Relaxed surfaces of Ti10N13 (C2/m)

Miller indices refer to the conventional cell with roughly a = 15.9 Å, b = 3.0 Å, c = 12.0 Å, beta = 121.9°. A slab's termination, or an adsorbate's site, needn't be the most stable one. Unless it was free, the lattice is the bulk crystal's, which may come from another functional.

A (001) slab (13 N and 10 Ti atoms), relaxed in RPBE:
23
Lattice="3.0091 0 0 -1.5046 8.0252 0 0 0 24.0755" pbc="T T F"
N 0 3.258 7.379
Ti 1.505 4.39 7.886
N 0 5.984 8.036
Ti 1.505 7.189 8.595
N 1.505 0.706 8.807
Ti 0 2.234 8.991
N 1.505 3.504 9.587
N 1.505 6.995 10.506
Ti 1.505 0.241 10.859
N 0 1.751 11.235
Ti 1.505 3.378 11.609
N 0 4.728 12.038
Ti 1.505 6.078 12.466
N 0 7.706 12.84
Ti 0 1.19 13.216
N 1.505 2.462 13.57
N 1.505 5.953 14.489
Ti 0 7.223 15.085
N 0 0.726 15.269
Ti 1.505 2.268 15.48
N 0 3.473 16.039
Ti 1.505 5.066 16.189
N 0 6.198 16.697

A (001) slab with Cl added as an adsorbate (1 Cl, 26 N and 20 Ti atoms), relaxed in RPBE with the first 24 atoms held:
47
Lattice="6.0182 0 0 -1.5046 8.0252 0 0 0 24.0755" pbc="T T F"
N 0 3.258 6.129
N 3.009 3.258 6.129
Ti 1.505 4.39 6.636
Ti 4.514 4.39 6.636
N 0 5.984 6.786
N 3.009 5.984 6.786
Ti 1.505 7.189 7.345
Ti 4.514 7.189 7.345
N 1.505 0.706 7.557
N 4.514 0.706 7.557
Ti 0 2.234 7.741
Ti 3.009 2.234 7.741
N 1.505 3.504 8.337
N 4.514 3.504 8.337
N 1.505 6.995 9.256
N 4.514 6.995 9.256
Ti 1.505 0.241 9.609
Ti 4.514 0.241 9.609
N 0 1.751 9.985
N 3.009 1.751 9.985
Ti 1.505 3.378 10.359
Ti 4.514 3.378 10.359
N 0 4.728 10.788
N 3.009 4.728 10.788
Ti 1.494 6.082 11.223
Ti 4.526 6.08 11.218
N 0.001 7.668 11.55
N 3.008 7.718 11.577
Ti -0.054 1.245 12.02
Ti 3.064 1.247 12.019
N 1.504 2.471 12.323
N 4.514 2.451 12.267
N 1.514 5.939 13.213
N 4.506 5.942 13.203
Ti 0.003 7.217 13.797
Ti 3.008 7.205 13.828
N 0.025 0.686 13.982
N 2.987 0.686 13.984
Ti 1.502 2.252 14.233
Ti 4.508 2.165 14.674
N 0 3.449 14.777
N 3.007 3.442 14.783
Ti 1.501 5.047 14.926
Ti 4.521 5.034 14.89
N -0.005 6.162 15.401
N 3.015 6.153 15.406
Cl 4.519 1.434 16.837

A (001) slab (26 N and 20 Ti atoms), relaxed in RPBE with the first 24 atoms held:
46
Lattice="6.0182 0 0 -1.5046 8.0252 0 0 0 24.0755" pbc="T T F"
N 0 3.258 6.129
N 3.009 3.258 6.129
Ti 1.505 4.39 6.636
Ti 4.514 4.39 6.636
N 0 5.984 6.786
N 3.009 5.984 6.786
Ti 1.505 7.189 7.345
Ti 4.514 7.189 7.345
N 1.505 0.706 7.557
N 4.514 0.706 7.557
Ti 0 2.234 7.741
Ti 3.009 2.234 7.741
N 1.505 3.504 8.337
N 4.514 3.504 8.337
N 1.505 6.995 9.256
N 4.514 6.995 9.256
Ti 1.505 0.241 9.609
Ti 4.514 0.241 9.609
N 0 1.751 9.985
N 3.009 1.751 9.985
Ti 1.505 3.378 10.359
Ti 4.514 3.378 10.359
N 0 4.728 10.788
N 3.009 4.728 10.788
Ti 1.505 6.077 11.216
Ti 4.514 6.077 11.215
N 0 7.708 11.59
N 3.009 7.708 11.59
Ti 0 1.19 11.965
Ti 3.009 1.19 11.965
N 1.505 2.462 12.32
N 4.514 2.462 12.319
N 1.505 5.955 13.239
N 4.513 5.954 13.239
Ti 0 7.223 13.835
Ti 3.009 7.223 13.838
N 0 0.726 14.019
N 3.009 0.726 14.02
Ti 1.505 2.267 14.229
Ti 4.514 2.268 14.229
N 0.001 3.472 14.788
N 3.01 3.472 14.789
Ti 1.504 5.066 14.939
Ti 4.514 5.065 14.939
N 0 6.197 15.447
N 3.009 6.198 15.448
